Relaxed crystal structures

Y3Cu2Ge2O4 (I4/mmm), relaxed in r2SCAN+rVV10:
{"group": "I4/mmm", "cell": {"a": 3.982, "c": 21.161}, "sites": [["Y", "2a", 0, 0, 0], ["Y", "4e", 0, 0, 0.3932], ["Cu", "4d", 0, 0.5, 0.25], ["O", "8g", 0, 0.5, 0.0641], ["Ge", "4e", 0, 0, 0.1901]]}

YMn2Ge2 (I4/mmm), relaxed in r2SCAN+rVV10:
{"group": "I4/mmm", "cell": {"a": 4.072, "c": 10.763}, "sites": [["Y", "2a", 0, 0, 0], ["Mn", "4d", 0, 0.5, 0.25], ["Ge", "4e", 0, 0, 0.3842]]}

YMn2Ge2 (I4/mmm), relaxed in PBEsol:
{"group": "I4/mmm", "cell": {"a": 3.887, "c": 10.672}, "sites": [["Y", "2a", 0, 0, 0], ["Mn", "4d", 0, 0.5, 0.25], ["Ge", "4e", 0, 0, 0.3807]]}

YMn6Ge2 (I4/mmm), relaxed in r2SCAN+rVV10:
{"group": "I4/mmm", "cell": {"a": 4.013, "c": 18.484}, "sites": [["Y", "2a", 0, 0, 0], ["Mn", "8g", 0, 0.5, 0.1524], ["Mn", "4e", 0, 0, 0.2499], ["Ge", "4e", 0, 0, 0.4327]]}

YMn4Ni2Ge2 (I4/mmm), relaxed in r2SCAN+rVV10:
{"group": "I4/mmm", "cell": {"a": 3.998, "c": 17.566}, "sites": [["Y", "2a", 0, 0, 0], ["Mn", "8g", 0, 0.5, 0.1621], ["Ni", "4e", 0, 0, 0.2481], ["Ge", "4e", 0, 0, 0.4297]]}

YMn4Pt2Ge2 (I4/mmm), relaxed in r2SCAN+rVV10:
{"group": "I4/mmm", "cell": {"a": 4.014, "c": 18.483}, "sites": [["Y", "2a", 0, 0, 0], ["Mn", "8g", 0, 0.5, 0.1528], ["Pt", "4e", 0, 0, 0.2475], ["Ge", "4e", 0, 0, 0.4332]]}

YMn4Cu2Ge2 (I4/mmm), relaxed in r2SCAN+rVV10:
{"group": "I4/mmm", "cell": {"a": 4.05, "c": 17.302}, "sites": [["Y", "2a", 0, 0, 0], ["Mn", "8g", 0, 0.5, 0.1583], ["Cu", "4e", 0, 0, 0.2485], ["Ge", "4e", 0, 0, 0.4281]]}

YMn4Ga2Ge2 (I4/mmm), relaxed in r2SCAN+rVV10:
{"group": "I4/mmm", "cell": {"a": 4, "c": 17.99}, "sites": [["Y", "2a", 0, 0, 0], ["Mn", "8g", 0, 0.5, 0.1547], ["Ga", "4e", 0, 0, 0.2483], ["Ge", "4e", 0, 0, 0.4313]]}
